Relaxed structures from a DFT study of Al(acac)(CH3) adsorbed on Cu(111)

They can include metastable forms and reference structures, such as a clean host or a free molecule. Learned potentials proposed many of the starting structures, and made any amorphous part.

A slab (AlC6Cu64H10O2), relaxed in rev-vdW-DF2 with the first 32 atoms held:
83
Lattice="10.2041 0 0 -5.102 8.837 0 0 0 25" pbc="T T F"
Cu 1.276 0.736 6
Cu 3.826 0.736 6
Cu 6.378 0.736 6
Cu 8.929 0.736 6
Cu 0 2.946 6
Cu 2.551 2.946 6
Cu 5.102 2.946 6
Cu 7.653 2.946 6
Cu -1.276 5.155 6
Cu 1.275 5.155 6
Cu 3.826 5.155 6
Cu 6.378 5.155 6
Cu -2.551 7.364 6
Cu 0 7.364 6
Cu 2.551 7.364 6
Cu 5.102 7.364 6
Cu 0 0 8.083
Cu 2.551 0 8.083
Cu 5.102 0 8.083
Cu 7.653 0 8.083
Cu -1.276 2.209 8.083
Cu 1.275 2.209 8.083
Cu 3.826 2.209 8.083
Cu 6.378 2.209 8.083
Cu -2.551 4.418 8.083
Cu 0 4.418 8.083
Cu 2.551 4.418 8.083
Cu 5.102 4.418 8.083
Cu -3.827 6.628 8.083
Cu -1.276 6.628 8.083
Cu 1.276 6.628 8.083
Cu 3.826 6.628 8.083
Cu -0.03 1.49 10.142
Cu 5.067 1.489 10.146
Cu -1.308 3.703 10.148
Cu 6.347 3.703 10.148
Cu 2.518 5.91 10.126
Cu 2.517 1.494 10.153
Cu 7.622 1.491 10.151
Cu 1.246 3.708 10.159
Cu 3.789 3.707 10.157
Cu -2.584 5.913 10.153
Cu -0.027 5.909 10.157
Cu 5.066 5.912 10.156
Cu -3.862 8.119 10.154
Cu -1.306 8.118 10.155
Cu 1.248 8.115 10.156
Cu 3.79 8.117 10.156
Cu 1.232 0.761 12.218
Cu 3.788 0.759 12.216
Cu 6.341 0.759 12.205
Cu 8.889 0.763 12.21
Cu -0.042 2.968 12.195
Cu 2.512 2.961 12.229
Cu 5.066 2.968 12.19
Cu 7.615 2.97 12.218
Cu -1.312 5.177 12.211
Cu 1.252 5.194 12.242
Cu 3.77 5.195 12.233
Cu 6.337 5.178 12.212
Cu -2.591 7.388 12.219
Cu -0.041 7.39 12.228
Cu 2.513 7.368 12.239
Cu 5.064 7.391 12.224
Al 2.556 6.12 14.521
H -0.465 2.957 14.802
H 5.674 3.058 14.786
O 1.221 5.041 15.194
O 3.924 5.076 15.186
H 1.647 8.43 15.263
H 3.424 8.445 15.261
C 1.354 3.789 15.503
C 3.827 3.821 15.493
C 2.541 7.832 15.499
C 2.599 3.145 15.584
C 5.118 3.115 15.743
H 2.614 2.087 15.838
C 0.083 3.051 15.761
H 4.977 2.099 16.131
H 0.25 2.047 16.169
H -0.56 3.639 16.432
H 5.739 3.708 16.43
H 2.544 7.618 16.582

A slab (AlC6Cu64H10O2), relaxed in rev-vdW-DF2 with the first 32 atoms held:
83
Lattice="10.2041 0 0 -5.102 8.837 0 0 0 25" pbc="T T F"
Cu 1.276 0.736 6
Cu 3.826 0.736 6
Cu 6.378 0.736 6
Cu 8.929 0.736 6
Cu 0 2.946 6
Cu 2.551 2.946 6
Cu 5.102 2.946 6
Cu 7.653 2.946 6
Cu -1.276 5.155 6
Cu 1.275 5.155 6
Cu 3.826 5.155 6
Cu 6.378 5.155 6
Cu -2.551 7.364 6
Cu 0 7.364 6
Cu 2.551 7.364 6
Cu 5.102 7.364 6
Cu 0 0 8.083
Cu 2.551 0 8.083
Cu 5.102 0 8.083
Cu 7.653 0 8.083
Cu -1.276 2.209 8.083
Cu 1.275 2.209 8.083
Cu 3.826 2.209 8.083
Cu 6.378 2.209 8.083
Cu -2.551 4.418 8.083
Cu 0 4.418 8.083
Cu 2.551 4.418 8.083
Cu 5.102 4.418 8.083
Cu -3.827 6.628 8.083
Cu -1.276 6.628 8.083
Cu 1.276 6.628 8.083
Cu 3.826 6.628 8.083
Cu 1.241 3.7 10.148
Cu 3.796 3.701 10.142
Cu -0.034 5.908 10.148
Cu -3.86 8.12 10.126
Cu 1.243 8.124 10.146
Cu -0.03 1.489 10.155
Cu 2.513 1.487 10.158
Cu 5.066 1.493 10.154
Cu 7.622 1.492 10.155
Cu -1.312 3.701 10.153
Cu 6.344 3.704 10.154
Cu -2.588 5.914 10.158
Cu 2.519 5.91 10.151
Cu 5.069 5.917 10.157
Cu -1.317 8.123 10.159
Cu 3.8 8.118 10.155
Cu 1.228 0.74 12.236
Cu 3.792 0.766 12.229
Cu 6.338 0.76 12.216
Cu 8.885 0.761 12.228
Cu -0.039 2.968 12.211
Cu 2.51 2.974 12.193
Cu 5.059 2.973 12.218
Cu 7.611 2.97 12.219
Cu -1.317 5.18 12.212
Cu 1.235 5.178 12.218
Cu 3.784 5.179 12.21
Cu 6.334 5.176 12.224
Cu -2.615 7.396 12.238
Cu -0.039 7.386 12.191
Cu 2.511 7.386 12.205
Cu 5.078 7.399 12.239
Al -4.08 8.085 14.521
H 2.257 3.434 14.808
H 0.124 6.878 14.781
O 1.309 0.941 15.194
H 4.493 6.203 15.248
O -2.499 7.405 15.184
H 3.671 7.779 15.279
C 2.466 1.44 15.498
C 4.621 7.268 15.5
C -1.452 8.106 15.489
C 3.638 0.67 15.577
C -0.205 7.326 15.741
H 4.568 1.177 15.828
C 2.487 2.909 15.757
H 3.458 3.26 16.127
H 0.61 7.942 16.138
H -0.42 6.487 16.418
H 1.687 3.175 16.464
H 4.82 7.35 16.583
